Relaxed structures: Mg(0001) on Ta2C(01−11) (anti-CdI2 structure)

The metal film is strained to fit the substrate, and the learned potential PET-MAD placed it. DFT then relaxed the substrate's upper half and the film's two nearest planes, with the rest of the film rigid.

The strained film alone (48 Mg atoms), relaxed in r2SCAN+rVV10:
48
Lattice="-7.757 5.6171 0 -3.1028 -11.2343 0 0 0 28.5043" pbc="T T F"
Mg -3.083 0.389 14.82
Mg -7.656 -4.989 15.029
Mg -4.714 -5.065 15.114
Mg -1.55 -5.023 15.08
Mg -7.65 -1.954 15.109
Mg -3.165 -10.414 15.228
Mg -6.294 -7.926 15.209
Mg -3.018 -7.502 15.214
Mg -1.564 -2.087 15.223
Mg -4.706 -2.029 15.159
Mg -6.125 0.918 15.17
Mg -6.341 3.889 15.169
Mg -6.075 -3.476 17.647
Mg -6.136 -6.586 17.833
Mg -3.354 -5.321 17.824
Mg -8.833 -4.845 17.808
Mg -0.562 -0.722 17.846
Mg -5.873 -0.357 17.849
Mg -3.192 1.152 17.802
Mg -8.326 1.717 17.752
Mg -3.666 -8.657 17.873
Mg -3.262 -2.122 17.857
Mg -8.706 -1.567 17.863
Mg -5.6 3.008 17.888
Mg -2.85 -10.273 20.409
Mg -5.436 -8.401 20.409
Mg -2.721 -6.996 20.409
Mg -8.022 -6.528 20.409
Mg -5.307 -5.124 20.409
Mg -2.592 -3.72 20.409
Mg -7.892 -3.252 20.409
Mg -5.177 -1.847 20.409
Mg -2.462 -0.443 20.409
Mg -7.763 0.025 20.409
Mg -5.048 1.429 20.409
Mg -7.634 3.302 20.409
Mg -3.669 -8.557 22.972
Mg -6.255 -6.684 22.972
Mg -3.54 -5.28 22.972
Mg -8.84 -4.812 22.972
Mg -6.125 -3.408 22.972
Mg -3.411 -2.003 22.972
Mg -8.711 -1.535 22.972
Mg -0.696 -0.599 22.972
Mg -5.996 -0.131 22.972
Mg -3.281 1.273 22.972
Mg -8.582 1.741 22.972
Mg -5.867 3.146 22.972

The substrate's slab alone (24 C and 48 Ta atoms), relaxed in r2SCAN+rVV10:
72
Lattice="-7.757 5.6171 0 -3.1028 -11.2343 0 0 0 28.5043" pbc="T T F"
C -6.205 -8.689 5.5
C -3.103 -8.689 5.5
C -7.757 -3.072 5.5
C -4.654 -3.072 5.5
C -1.551 -3.072 5.5
C -6.205 2.546 5.5
Ta -9.308 -4.563 5.564
Ta -6.205 -4.563 5.564
Ta -3.102 -4.563 5.564
Ta -7.757 1.054 5.564
Ta -4.654 1.054 5.564
Ta -1.551 1.054 5.564
Ta -7.757 -7.21 5.847
Ta -4.654 -7.21 5.847
Ta -9.308 -1.592 5.847
Ta -6.206 -1.592 5.847
Ta -3.103 -1.592 5.847
Ta -7.757 4.025 5.847
Ta -6.206 -8.91 7.819
Ta -3.103 -8.91 7.819
Ta -7.757 -3.292 7.819
Ta -4.654 -3.292 7.819
Ta -1.552 -3.292 7.819
Ta -6.206 2.325 7.819
C -7.757 -7.378 7.987
C -4.654 -7.378 7.987
C -9.308 -1.761 7.987
C -6.206 -1.761 7.987
C -3.103 -1.761 7.987
C -7.757 3.856 7.987
Ta -9.308 -5.849 8.175
Ta -6.206 -5.849 8.175
Ta -3.103 -5.849 8.175
Ta -7.757 -0.232 8.175
Ta -4.654 -0.232 8.175
Ta -1.551 -0.232 8.175
Ta -7.757 -7.621 10.16
Ta -4.654 -7.621 10.16
Ta -9.308 -2.004 10.16
Ta -6.206 -2.004 10.16
Ta -3.103 -2.004 10.16
Ta -7.757 3.613 10.16
C -9.309 -6.092 10.347
C -6.206 -6.092 10.347
C -3.103 -6.092 10.347
C -7.757 -0.475 10.347
C -4.654 -0.475 10.347
C -1.551 -0.475 10.347
Ta -3.103 -10.178 10.515
Ta -7.757 -4.561 10.515
Ta -4.654 -4.561 10.515
Ta -1.551 -4.561 10.515
Ta -6.205 1.056 10.515
Ta -3.103 1.057 10.515
Ta -9.308 -6.261 12.488
Ta -6.205 -6.261 12.488
Ta -3.103 -6.261 12.488
Ta -7.757 -0.644 12.488
Ta -4.654 -0.644 12.488
Ta -1.551 -0.644 12.488
C -3.103 -10.399 12.835
Ta -4.654 -8.907 12.77
C -7.757 -4.781 12.835
C -4.654 -4.781 12.835
C -1.551 -4.781 12.835
Ta -9.309 -3.29 12.77
Ta -6.206 -3.29 12.77
Ta -3.103 -3.29 12.77
C -6.206 0.836 12.835
C -3.103 0.836 12.835
Ta -7.757 2.328 12.77
Ta -4.654 2.328 12.77

The strained film alone (48 Mg atoms), relaxed in r2SCAN+rVV10:
48
Lattice="-7.757 5.6171 0 -3.1028 -11.2343 0 0 0 28.5043" pbc="T T F"
Mg -2.788 -9.472 14.941
Mg -5.373 -7.6 14.941
Mg -2.658 -6.195 14.941
Mg -7.959 -5.727 14.941
Mg -5.244 -4.323 14.941
Mg -2.529 -2.919 14.941
Mg -7.83 -2.451 14.941
Mg -5.115 -1.046 14.941
Mg -2.4 0.358 14.941
Mg -7.7 0.826 14.941
Mg -4.986 2.23 14.941
Mg -7.571 4.103 14.941
Mg -3.497 -7.815 17.559
Mg -6.083 -5.943 17.559
Mg -3.368 -4.539 17.559
Mg -8.669 -4.07 17.559
Mg -5.954 -2.666 17.559
Mg -3.239 -1.262 17.559
Mg -8.539 -0.794 17.559
Mg -0.524 0.142 17.559
Mg -5.824 0.61 17.559
Mg -3.109 2.015 17.559
Mg -8.41 2.483 17.559
Mg -5.695 3.887 17.559
Mg -2.766 -9.48 20.172
Mg -5.351 -7.607 20.172
Mg -2.636 -6.203 20.172
Mg -7.937 -5.735 20.172
Mg -5.222 -4.331 20.172
Mg -2.507 -2.926 20.172
Mg -7.808 -2.458 20.172
Mg -5.093 -1.054 20.172
Mg -2.378 0.35 20.172
Mg -7.678 0.818 20.172
Mg -4.964 2.223 20.172
Mg -7.549 4.095 20.172
Mg -3.585 -7.763 22.735
Mg -6.17 -5.891 22.735
Mg -3.455 -4.487 22.735
Mg -8.756 -4.019 22.735
Mg -6.041 -2.614 22.735
Mg -3.326 -1.21 22.735
Mg -8.627 -0.742 22.735
Mg -0.611 0.194 22.735
Mg -5.912 0.662 22.735
Mg -3.197 2.067 22.735
Mg -8.497 2.535 22.735
Mg -5.782 3.939 22.735
